Relaxed structures from a DFT study of a C vacancy near the interface of SiO2 on the polar faces of 4H-SiC

They can include metastable forms and reference structures, such as a clean host or a free molecule. Learned potentials proposed many of the starting structures, and made any amorphous part.

A periodic cell (C90H8O63Si120, charge -4), relaxed in r2SCAN:
281
Lattice="11.0972 0 0 -0.4268 11.089 0 -0.8096 0.6209 25.9901" pbc="T T T"
C 4.008 4.702 0.522
C 4.938 1.69 0.641
C 0.277 8.246 0.747
C 8.31 9.052 0.712
C 2.383 10.563 0.665
C 10.874 0.111 0.755
C 7.965 1.081 0.758
C 1.882 2.377 0.769
C 9.992 3.053 0.788
C 7.005 3.944 0.789
C 0.892 5.246 0.769
C 9.146 6.099 0.818
C 6.08 6.939 0.761
C 5.372 9.9 0.808
Si 2.324 8.447 0.993
Si 3.609 2.945 1.238
Si 2.634 5.951 1.232
Si 1.521 0.608 1.348
Si 5.691 5.189 1.312
Si 7.071 10.356 1.292
Si 4.035 11.072 1.328
Si 6.59 2.215 1.355
Si 0.587 3.552 1.393
Si 8.722 4.345 1.391
Si -0.232 6.601 1.427
Si 7.816 7.36 1.364
Si 4.769 8.228 1.428
Si 10.083 9.464 1.353
Si 9.652 1.364 1.493
C 1.494 0.648 3.242
C 6.598 2.165 3.241
C 3.624 2.904 3.171
C 5.723 5.127 3.213
C 2.75 5.822 3.196
C 7.886 7.331 3.247
C 1.958 8.763 3.214
C 10.035 9.512 3.245
C 7.061 10.321 3.21
C 4.047 11.04 3.229
C 9.617 1.387 3.328
C 0.624 3.598 3.272
C 8.738 4.364 3.264
C -0.211 6.571 3.289
C 4.915 8.097 3.305
Si 3.2 1.171 3.844
Si 5.31 3.398 3.847
Si 2.345 4.123 3.841
Si 4.444 6.359 3.846
Si 0.685 9.977 3.828
Si 6.178 0.431 3.856
Si 0.233 1.876 3.909
Si 8.308 2.633 3.887
Si 10.457 4.847 3.889
Si 7.439 5.606 3.858
Si 1.518 7.088 3.853
Si 9.603 7.803 3.882
Si 6.609 8.58 3.866
Si 3.599 9.3 3.868
Si 8.759 10.745 3.891
C 6.18 0.418 5.756
C 3.196 1.169 5.759
C 0.211 1.889 5.792
C 8.307 2.629 5.77
C 5.319 3.382 5.754
C 2.346 4.111 5.756
C 10.449 4.844 5.773
C 7.448 5.597 5.753
C 4.459 6.343 5.755
C 1.494 7.065 5.766
C 9.595 7.803 5.774
C 6.613 8.569 5.767
C 3.62 9.308 5.779
C 0.637 10.022 5.76
C 8.741 10.752 5.779
Si 1.492 0.656 6.395
Si 9.59 1.392 6.389
Si 6.596 2.137 6.384
Si 3.617 2.887 6.394
Si 0.645 3.621 6.39
Si 8.734 4.36 6.371
Si 5.736 5.114 6.376
Si 2.761 5.84 6.391
Si -0.205 6.573 6.382
Si 7.878 7.327 6.378
Si 4.895 8.072 6.383
Si 1.918 8.793 6.384
Si 10.03 9.529 6.391
Si 7.03 10.282 6.402
Si 4.048 11.021 6.392
C 1.489 0.668 8.292
C 9.584 1.396 8.268
C 6.59 2.13 8.272
C 3.621 2.887 8.295
C 0.644 3.627 8.273
C 8.734 4.358 8.251
C 5.737 5.112 8.263
C 2.764 5.841 8.293
C -0.211 6.58 8.263
C 7.872 7.329 8.258
C 4.895 8.066 8.284
C 1.915 8.797 8.284
C 10.018 9.536 8.281
C 7.023 10.286 8.296
C 4.044 11.024 8.293
Si 7.882 0.922 8.931
Si 1.917 2.399 8.931
Si 10.037 3.116 8.874
Si 7.005 3.861 8.863
Si 4.039 4.612 8.93
Si 1.056 5.347 8.926
Si 9.167 6.106 8.854
Si 6.172 6.833 8.909
Si 3.193 7.567 8.925
Si 0.206 8.305 8.909
Si 8.305 9.05 8.911
Si 5.316 9.788 8.929
Si 2.339 10.524 8.922
Si -0.655 11.264 8.911
Si 4.888 1.652 8.951
C 10.044 3.111 10.738
C 6.998 3.857 10.718
C 9.161 6.112 10.705
C 7.884 0.933 10.846
C 1.916 2.413 10.832
C 4.037 4.617 10.831
C 1.051 5.347 10.838
C 6.173 6.832 10.808
C 3.194 7.572 10.837
C 0.201 8.301 10.795
C 8.298 9.057 10.801
C 5.314 9.789 10.839
C 2.331 10.528 10.814
C -0.661 11.273 10.798
C 4.886 1.647 10.87
Si 8.733 4.361 11.179
Si 1.473 0.681 11.416
Si 5.776 5.083 11.423
Si -0.27 6.571 11.423
Si 7.9 7.303 11.416
Si 1.896 8.804 11.426
Si 10.017 9.542 11.404
Si 7.028 10.288 11.448
Si 9.605 1.438 11.472
Si 6.601 2.183 11.48
Si 3.615 2.903 11.505
Si 0.598 3.616 11.479
Si 2.763 5.843 11.462
Si 4.906 8.06 11.474
Si 4.022 11.004 11.482
C 8.731 4.341 12.913
C 1.483 0.668 13.28
C 5.808 5.075 13.298
C -0.289 6.539 13.315
C 7.904 7.278 13.303
C 1.875 8.789 13.31
C 10.016 9.571 13.28
C 7.021 10.281 13.346
C 9.593 1.455 13.433
C 6.614 2.175 13.41
C 0.566 3.621 13.422
C 2.776 5.854 13.376
C 4.915 8.051 13.426
C 4.022 10.976 13.412
C 3.575 2.915 13.471
Si 9.596 7.821 13.831
Si 5.338 3.408 13.948
Si 10.211 4.801 13.934
Si 7.62 5.457 13.896
Si 4.548 6.291 13.934
Si 1.407 7.063 13.91
Si 0.615 10.043 13.891
Si 8.733 10.793 13.937
Si 6.171 0.43 13.973
Si 3.162 1.145 13.96
Si 0.226 1.872 13.975
Si 8.356 2.858 13.976
Si 2.243 4.184 14.044
Si 6.663 8.521 13.972
Si 3.554 9.213 14.031
C 8.736 4.404 15.234
H 1.254 7.138 15.359
O 9.54 7.959 15.481
O 6.023 0.406 15.599
O 2.961 1.024 15.604
O 5.461 3.605 15.609
O 4.726 6.156 15.584
O 6.976 8.58 15.618
O 0.674 10.205 15.55
O 8.736 10.53 15.58
O 0.422 1.654 15.663
O 2.042 4.441 15.684
O 3.315 8.944 15.666
Si 8.484 9.012 16.117
Si 1.528 0.548 16.213
H 8.727 4.45 16.321
Si 5.169 4.903 16.518
H 10.349 1.72 17.034
Si 6.177 0.744 17.145
Si 2.4 5.119 17.106
O 2.413 6.738 17.128
Si 3.048 8.235 17.105
O 7.39 1.79 17.332
O 3.883 4.581 17.466
O 4.84 1.452 17.75
O 6.263 5.261 17.662
O 8.73 8.958 17.695
O 4.505 8.168 17.797
O 1.226 11.508 17.825
O 9.977 1.532 17.912
O 6.033 10.414 17.897
O 2.063 9.094 18.074
O 1.485 4.571 18.331
Si 8.574 2.148 18.365
O 8.695 3.766 18.533
Si 5.536 9.061 18.64
O 8.913 6.478 18.703
Si 8.349 7.987 18.915
Si 1.456 10.326 18.933
O 6.738 8.054 19.031
Si 4.519 2.202 19.151
Si 5.847 5.023 19.246
O 2.956 2.582 19.291
O 5.454 3.469 19.436
Si 8.665 5.073 19.487
O 0.021 10.033 19.612
Si 1.85 3.693 19.656
H 4.806 5.925 19.727
O 8.139 1.44 19.756
O 4.809 9.527 19.993
O 7.19 5.223 20.137
O 0.481 2.996 20.177
O 8.985 8.61 20.246
O 2.475 10.652 20.177
O 4.934 1.142 20.288
O 9.766 4.872 20.643
Si 4.03 10.747 20.694
Si 10.046 9.701 20.78
O 2.407 4.621 20.887
Si 8.629 1.17 21.268
Si -0.553 3.6 21.289
O 9.219 10.995 21.285
O 9.479 2.48 21.707
O 0.971 6.639 21.685
O -0.283 9 22.001
O 7.306 0.958 22.18
Si 1.61 5.229 22.181
O 4.537 10.659 22.226
O 0.376 4.185 22.49
Si 0.155 7.62 22.701
Si 5.595 11.564 23.084
O 9.931 6.791 23.186
O 2.476 5.481 23.506
O 5.165 1.628 23.774
O 1.165 7.954 23.879
O 2.304 10.294 24.024
O 8.803 4.487 24.105
O 2.598 1.753 24.328
O 9.684 2.048 24.31
O 4.194 3.812 24.261
O 4.959 6.154 24.299
O 6.563 8.336 24.318
O 8.698 10.4 24.32
O 6.179 10.75 24.325
O -0.017 11.37 24.279
Si 9.559 5.908 24.493
O 3.788 8.337 24.459
Si 3.628 5.255 24.647
Si 4.071 2.301 24.754
Si 2.238 8.819 24.761
Si 1.506 11.438 24.834
Si 5.187 7.645 24.907
Si 7.299 9.719 24.868
Si 9.623 11.656 24.891
Si 8.755 3.152 25.064
O 7.384 2.202 25.335
O -0.123 5.714 25.292
O 8.495 6.791 25.345
H -0.677 8.788 25.65
H 0.997 3.025 25.664
H 6.223 4.55 25.684
H 4.495 10.46 25.71

A periodic cell (C90H8O63Si120, charge -3, net moment 1 μB), relaxed in r2SCAN:
281
Lattice="11.0972 0 0 -0.4268 11.089 0 -0.8096 0.6209 25.9901" pbc="T T T"
C 4.002 4.704 0.524
C 4.933 1.692 0.646
C 0.276 8.247 0.75
C 8.307 9.053 0.714
C 2.381 10.56 0.666
C 10.87 0.112 0.757
C 7.962 1.082 0.759
C 1.877 2.376 0.771
C 9.987 3.053 0.792
C 7.001 3.946 0.792
C 0.886 5.246 0.769
C 9.142 6.1 0.821
C 6.073 6.942 0.761
C 5.369 9.903 0.811
Si 2.325 8.443 0.978
Si 3.603 2.947 1.236
Si 2.626 5.95 1.229
Si 1.517 0.607 1.345
Si 5.686 5.192 1.308
Si 7.068 10.357 1.29
Si 4.031 11.073 1.328
Si 6.587 2.215 1.354
Si 0.583 3.553 1.391
Si 8.718 4.346 1.393
Si -0.235 6.602 1.427
Si 7.811 7.361 1.362
Si 4.766 8.232 1.424
Si 10.08 9.466 1.352
Si 9.647 1.364 1.492
C 1.49 0.651 3.243
C 6.596 2.167 3.245
C 3.62 2.906 3.172
C 5.72 5.13 3.215
C 2.745 5.826 3.2
C 7.882 7.333 3.249
C 1.953 8.767 3.227
C 10.031 9.514 3.247
C 7.057 10.324 3.214
C 4.043 11.041 3.233
C 9.613 1.389 3.331
C 0.62 3.601 3.275
C 8.735 4.366 3.27
C -0.215 6.572 3.293
C 4.911 8.098 3.307
Si 3.196 1.173 3.84
Si 5.307 3.401 3.845
Si 2.342 4.126 3.839
Si 4.441 6.362 3.843
Si 0.681 9.98 3.826
Si 6.174 0.435 3.854
Si 0.23 1.879 3.909
Si 8.305 2.637 3.887
Si 10.453 4.849 3.89
Si 7.436 5.608 3.858
Si 1.514 7.092 3.853
Si 9.599 7.806 3.881
Si 6.606 8.583 3.863
Si 3.594 9.303 3.867
Si 8.757 10.746 3.891
C 6.178 0.425 5.76
C 3.192 1.174 5.757
C 0.209 1.893 5.795
C 8.304 2.635 5.777
C 5.316 3.387 5.755
C 2.342 4.115 5.76
C 10.446 4.849 5.78
C 7.446 5.601 5.759
C 4.458 6.348 5.757
C 1.49 7.068 5.771
C 9.593 7.809 5.775
C 6.611 8.574 5.768
C 3.617 9.316 5.784
C 0.634 10.027 5.761
C 8.74 10.759 5.783
Si 1.491 0.659 6.388
Si 9.59 1.399 6.389
Si 6.591 2.145 6.382
Si 3.615 2.889 6.389
Si 0.64 3.623 6.39
Si 8.732 4.365 6.382
Si 5.733 5.116 6.373
Si 2.76 5.844 6.387
Si -0.212 6.579 6.38
Si 7.879 7.332 6.376
Si 4.892 8.078 6.375
Si 1.913 8.799 6.382
Si 10.03 9.534 6.388
Si 7.028 10.287 6.397
Si 4.043 11.03 6.392
C 1.486 0.669 8.286
C 9.584 1.402 8.273
C 6.589 2.139 8.275
C 3.62 2.885 8.291
C 0.638 3.627 8.279
C 8.732 4.362 8.266
C 5.733 5.112 8.265
C 2.759 5.844 8.289
C -0.22 6.58 8.266
C 7.872 7.332 8.259
C 4.891 8.07 8.276
C 1.908 8.799 8.288
C 10.02 9.537 8.281
C 7.02 10.291 8.292
C 4.041 11.031 8.297
Si 7.878 0.926 8.924
Si 1.914 2.398 8.922
Si 10.029 3.121 8.89
Si 7.006 3.866 8.873
Si 4.031 4.61 8.918
Si 1.052 5.35 8.919
Si 9.162 6.106 8.864
Si 6.165 6.838 8.896
Si 3.19 7.57 8.917
Si 0.2 8.299 8.91
Si 8.304 9.056 8.9
Si 5.314 9.791 8.922
Si 2.336 10.525 8.916
Si -0.655 11.267 8.905
Si 4.892 1.659 8.95
C 6.995 3.859 10.736
C 9.154 6.112 10.723
C 7.88 0.931 10.831
C 1.914 2.402 10.822
C 10.031 3.117 10.768
C 4.025 4.61 10.816
C 1.047 5.346 10.826
C 6.16 6.839 10.788
C 3.19 7.571 10.825
C 0.19 8.288 10.807
C 8.298 9.062 10.788
C 5.311 9.79 10.829
C 2.33 10.525 10.809
C -0.659 11.273 10.794
C 4.894 1.658 10.886
Si 8.715 4.373 11.258
Si 1.474 0.676 11.415
Si 5.752 5.102 11.394
Si -0.263 6.55 11.437
Si 7.874 7.32 11.391
Si 1.894 8.8 11.423
Si 10.015 9.543 11.399
Si 7.022 10.29 11.439
Si 9.593 1.417 11.46
Si 6.623 2.172 11.493
Si 3.603 2.903 11.5
Si 0.619 3.619 11.459
Si 2.757 5.846 11.453
Si 4.897 8.066 11.463
Si 4.024 11.003 11.483
C 8.683 4.394 13.015
C 5.748 5.098 13.242
C 1.476 0.677 13.275
C -0.292 6.51 13.347
C 7.879 7.335 13.253
C 1.874 8.798 13.299
C 10.018 9.545 13.271
C 7.013 10.298 13.327
C 9.6 1.415 13.388
C 6.647 2.182 13.435
C 0.61 3.613 13.364
C 2.763 5.867 13.359
C 4.904 8.065 13.408
C 4.018 10.983 13.404
C 3.595 2.919 13.464
Si 7.513 5.553 13.889
Si 4.52 6.306 13.914
Si 1.405 7.075 13.905
Si 9.579 7.801 13.854
Si 6.647 8.553 13.949
Si 0.614 10.045 13.886
Si 8.734 10.773 13.912
Si 6.166 0.441 13.97
Si 3.162 1.15 13.959
Si 0.211 1.889 13.999
Si 8.456 2.846 14.009
Si 5.361 3.426 13.963
Si 2.255 4.189 14.021
Si 10.241 4.708 13.962
Si 3.548 9.223 14.032
C 9.348 3.824 15.333
H 1.275 7.166 15.353
O 9.512 7.956 15.487
O 0.677 10.198 15.54
O 6.028 0.397 15.591
O 2.967 1.02 15.597
O 5.491 3.633 15.602
O 1.996 4.472 15.649
O 4.73 6.177 15.554
O 6.955 8.595 15.591
O 8.726 10.531 15.556
O 0.436 1.641 15.661
O 3.313 8.949 15.658
Si 8.456 9.02 16.115
Si 1.538 0.537 16.214
H 9.658 3.619 16.347
Si 5.188 4.939 16.506
Si 6.181 0.734 17.142
H 10.346 1.706 17.069
Si 2.394 5.123 17.083
O 2.411 6.742 17.108
Si 3.048 8.238 17.104
O 7.403 1.771 17.311
O 3.879 4.58 17.409
O 4.844 1.446 17.739
O 6.248 5.306 17.667
O 8.7 8.966 17.689
O 4.505 8.165 17.789
O 1.23 11.503 17.821
O 9.973 1.515 17.943
O 6.033 10.402 17.886
O 2.064 9.095 18.07
O 1.489 4.571 18.31
Si 8.562 2.143 18.371
O 8.672 3.758 18.536
Si 5.532 9.057 18.642
O 8.908 6.481 18.692
Si 8.34 7.984 18.913
Si 1.455 10.324 18.937
O 6.729 8.05 19.039
Si 4.521 2.206 19.137
Si 5.842 5.035 19.248
O 2.959 2.59 19.27
O 5.459 3.473 19.404
Si 8.657 5.074 19.474
Si 1.85 3.697 19.641
O 0.019 10.033 19.608
H 4.786 5.914 19.739
O 8.11 1.433 19.756
O 4.8 9.534 19.986
O 7.185 5.232 20.135
O 0.481 3.001 20.16
O 8.984 8.611 20.237
O 2.471 10.657 20.178
O 4.929 1.15 20.281
O 9.765 4.875 20.627
Si 4.027 10.755 20.691
Si 10.041 9.703 20.775
O 2.404 4.626 20.873
Si 8.621 1.171 21.263
Si -0.556 3.602 21.271
O 9.212 10.996 21.279
O 9.477 2.481 21.692
O 0.969 6.642 21.681
O -0.289 9.003 21.998
O 7.307 0.962 22.191
Si 1.606 5.228 22.169
O 4.536 10.665 22.221
O 0.371 4.185 22.476
Si 0.151 7.622 22.693
Si 5.594 11.565 23.084
O 9.93 6.793 23.188
O 2.47 5.473 23.5
O 5.16 1.624 23.782
O 1.163 7.956 23.874
O 2.304 10.3 24.022
O 8.795 4.49 24.111
O 2.592 1.759 24.337
O 9.68 2.05 24.311
O 4.198 3.814 24.271
O 4.953 6.156 24.301
O 6.564 8.333 24.323
O 8.696 10.399 24.324
O 6.173 10.748 24.328
O -0.02 11.37 24.284
Si 9.556 5.91 24.491
O 3.788 8.344 24.458
Si 3.622 5.256 24.64
Si 2.237 8.822 24.747
Si 4.068 2.303 24.755
Si 1.503 11.441 24.832
Si 5.184 7.647 24.903
Si 7.295 9.719 24.866
Si 9.618 11.657 24.889
Si 8.752 3.153 25.063
O 7.381 2.201 25.339
O -0.126 5.714 25.294
O 8.494 6.791 25.351
H 0.992 3.026 25.666
H 6.219 4.551 25.687
H -0.682 8.788 25.653
H 4.492 10.464 25.713

A periodic cell (C90H8O63Si120, charge -3, net moment 1 μB), relaxed in r2SCAN:
281
Lattice="11.0972 0 0 -0.4268 11.089 0 -0.8096 0.6209 25.9901" pbc="T T T"
C 4.057 4.65 0.517
C 4.943 1.649 0.641
C 0.207 8.294 0.745
C 8.286 9.045 0.715
C 2.336 10.602 0.674
C 10.853 0.129 0.755
C 7.95 1.053 0.757
C 1.884 2.399 0.765
C 10.011 3.066 0.792
C 7.032 3.915 0.796
C 0.986 5.321 0.751
C 9.192 6.093 0.829
C 6.168 6.879 0.751
C 5.285 9.778 0.814
Si 2.107 8.664 1.028
Si 3.622 2.928 1.23
Si 2.821 6.01 1.248
Si 5.725 5.157 1.309
Si 7.01 10.31 1.285
Si 4.024 11.036 1.333
Si 1.483 0.654 1.354
Si 6.592 2.195 1.355
Si 0.618 3.605 1.382
Si 8.74 4.344 1.395
Si -0.195 6.614 1.427
Si 7.851 7.339 1.365
Si 4.75 8.011 1.428
Si 10.027 9.499 1.362
Si 9.635 1.373 1.493
C 1.475 0.671 3.245
C 6.593 2.163 3.245
C 3.622 2.91 3.169
C 5.728 5.123 3.217
C 2.757 5.846 3.203
C 1.92 8.804 3.213
C 7.036 10.319 3.206
C 4.032 11.042 3.229
C 9.604 1.398 3.331
C 0.623 3.619 3.267
C 8.74 4.37 3.272
C -0.212 6.588 3.289
C 7.883 7.333 3.253
C 4.894 8.081 3.307
C 10.012 9.53 3.251
Si 3.188 1.182 3.839
Si 5.308 3.401 3.847
Si 2.343 4.14 3.833
Si 1.511 7.107 3.845
Si 0.654 10.008 3.843
Si 6.163 0.434 3.854
Si 0.219 1.9 3.907
Si 8.3 2.644 3.89
Si 10.456 4.863 3.888
Si 7.439 5.608 3.861
Si 4.447 6.352 3.853
Si 9.595 7.816 3.883
Si 6.593 8.58 3.857
Si 3.587 9.306 3.856
Si 8.736 10.756 3.89
C 6.168 0.43 5.759
C 3.184 1.181 5.756
C 0.2 1.908 5.793
C 8.298 2.644 5.778
C 5.312 3.391 5.756
C 2.339 4.127 5.755
C 10.443 4.862 5.778
C 7.444 5.607 5.762
C 4.458 6.348 5.765
C 1.489 7.085 5.764
C 9.589 7.82 5.776
C 6.602 8.577 5.763
C 3.606 9.319 5.774
C 0.619 10.045 5.768
C 8.726 10.769 5.782
Si 1.48 0.673 6.392
Si 9.582 1.409 6.39
Si 6.585 2.15 6.383
Si 3.611 2.897 6.387
Si 0.636 3.636 6.39
Si 8.729 4.373 6.383
Si 5.732 5.119 6.378
Si 2.757 5.854 6.386
Si -0.214 6.591 6.379
Si 7.873 7.339 6.376
Si 4.884 8.081 6.374
Si 1.903 8.812 6.382
Si 10.018 9.546 6.392
Si 7.017 10.291 6.396
Si 4.034 11.034 6.389
C 1.481 0.68 8.289
C 9.579 1.409 8.274
C 6.584 2.144 8.276
C 3.614 2.892 8.29
C 0.634 3.635 8.279
C 8.729 4.369 8.267
C 5.731 5.116 8.268
C 2.753 5.852 8.289
C -0.223 6.589 8.265
C 7.866 7.339 8.259
C 4.885 8.077 8.276
C 1.902 8.809 8.288
C 10.013 9.545 8.283
C 7.014 10.296 8.291
C 4.035 11.036 8.295
Si 7.873 0.932 8.924
Si 4.887 1.665 8.949
Si 1.91 2.406 8.923
Si 10.025 3.128 8.89
Si 7.003 3.871 8.874
Si 4.026 4.617 8.918
Si 1.047 5.358 8.92
Si 9.158 6.113 8.864
Si 6.16 6.844 8.896
Si 3.184 7.577 8.917
Si 0.194 8.307 8.91
Si 8.298 9.062 8.902
Si 5.307 9.797 8.922
Si 2.33 10.533 8.917
Si -0.66 11.275 8.906
C 6.992 3.865 10.737
C 9.15 6.118 10.724
C 7.876 0.936 10.832
C 1.91 2.409 10.824
C 10.028 3.123 10.769
C 4.021 4.616 10.816
C 1.043 5.352 10.827
C 6.156 6.845 10.789
C 3.186 7.578 10.826
C 0.186 8.294 10.808
C 8.294 9.068 10.79
C 5.306 9.796 10.829
C 2.326 10.532 10.81
C -0.663 11.279 10.795
C 4.889 1.663 10.886
Si 8.712 4.379 11.259
Si 1.47 0.683 11.417
Si 5.748 5.108 11.393
Si -0.266 6.556 11.438
Si 7.87 7.326 11.392
Si 1.89 8.806 11.424
Si 10.01 9.55 11.4
Si 7.017 10.296 11.44
Si 9.589 1.422 11.461
Si 6.619 2.177 11.493
Si 3.599 2.909 11.501
Si 0.616 3.625 11.461
Si 2.753 5.852 11.454
Si 4.893 8.072 11.464
Si 4.02 11.009 11.483
C 8.68 4.4 13.017
C 5.745 5.103 13.242
C 1.473 0.682 13.277
C -0.295 6.516 13.348
C 7.875 7.34 13.253
C 1.871 8.803 13.3
C 10.015 9.55 13.273
C 7.009 10.303 13.329
C 9.597 1.419 13.389
C 6.644 2.186 13.436
C 0.608 3.618 13.366
C 2.76 5.872 13.361
C 4.901 8.07 13.409
C 4.014 10.988 13.405
C 3.593 2.924 13.465
Si 7.509 5.559 13.888
Si 4.517 6.311 13.915
Si 1.402 7.08 13.906
Si 9.576 7.806 13.854
Si 0.611 10.05 13.887
Si 8.731 10.778 13.914
Si 6.163 0.446 13.971
Si 3.159 1.155 13.96
Si 0.208 1.895 14.001
Si 8.453 2.85 14.011
Si 5.359 3.43 13.963
Si 2.252 4.193 14.023
Si 10.238 4.712 13.964
Si 6.645 8.558 13.951
Si 3.545 9.227 14.031
C 9.348 3.825 15.335
H 1.272 7.172 15.355
O 9.51 7.96 15.488
O 0.676 10.202 15.542
O 6.022 0.402 15.592
O 2.966 1.024 15.599
O 5.49 3.636 15.602
O 4.729 6.179 15.555
O 6.954 8.598 15.593
O 8.723 10.534 15.558
O 0.436 1.645 15.663
O 1.996 4.474 15.652
O 3.313 8.951 15.659
Si 8.456 9.023 16.118
Si 1.538 0.54 16.216
H 9.66 3.62 16.348
Si 5.188 4.941 16.507
Si 6.181 0.732 17.144
H 10.345 1.71 17.066
Si 2.396 5.124 17.087
O 2.413 6.743 17.11
Si 3.055 8.237 17.103
O 7.4 1.772 17.314
O 3.881 4.58 17.412
O 6.25 5.305 17.669
O 8.704 8.966 17.692
O 4.844 1.435 17.753
O 4.515 8.159 17.782
O 1.232 11.502 17.823
O 9.973 1.511 17.94
O 6.043 10.397 17.88
O 2.076 9.097 18.073
O 1.494 4.572 18.317
Si 8.563 2.137 18.373
O 8.673 3.752 18.543
Si 5.539 9.053 18.636
O 8.91 6.476 18.691
Si 8.348 7.981 18.917
Si 1.461 10.323 18.937
O 6.737 8.052 19.046
Si 4.524 2.201 19.148
Si 5.844 5.032 19.249
O 2.963 2.591 19.279
O 5.465 3.469 19.405
Si 8.659 5.072 19.476
Si 1.852 3.697 19.647
O 0.027 10.025 19.61
H 4.786 5.909 19.741
O 8.113 1.421 19.756
O 4.799 9.533 19.974
O 7.187 5.232 20.137
O 0.483 2.999 20.163
O 9.001 8.598 20.242
O 2.473 10.657 20.182
O 4.93 1.15 20.298
O 9.766 4.874 20.63
Si 4.031 10.749 20.691
Si 10.054 9.694 20.781
O 2.402 4.623 20.883
Si 8.626 1.159 21.262
Si -0.558 3.599 21.273
O 9.222 10.987 21.281
O 9.476 2.474 21.689
O 0.994 6.648 21.714
O -0.268 9.004 22.008
O 7.314 0.939 22.191
Si 1.609 5.218 22.185
O 4.545 10.637 22.22
O 0.366 4.182 22.48
Si 0.163 7.626 22.716
Si 5.594 11.549 23.081
O 9.932 6.799 23.188
O 2.469 5.44 23.522
O 5.148 1.609 23.757
O 1.146 7.956 23.927
O 8.808 4.498 24.117
O 2.308 10.3 24.05
O 2.587 1.766 24.34
O 9.682 2.059 24.305
O 4.236 3.798 24.261
O 4.947 6.162 24.263
O 6.542 8.347 24.298
O 8.681 10.404 24.328
O 6.159 10.76 24.35
O -0.034 11.367 24.281
Si 9.571 5.917 24.495
Si 3.645 5.234 24.639
O 3.751 8.323 24.579
Si 4.077 2.29 24.749
Si 2.197 8.837 24.813
Si 1.488 11.453 24.824
Si 5.192 7.63 24.914
Si 7.281 9.719 24.867
Si 9.604 11.665 24.887
Si 8.757 3.159 25.067
O 7.39 2.194 25.341
O -0.106 5.724 25.292
O 8.509 6.802 25.354
H 0.996 3.045 25.661
H 6.239 4.532 25.69
H -0.745 8.829 25.65
H 4.435 10.381 25.713
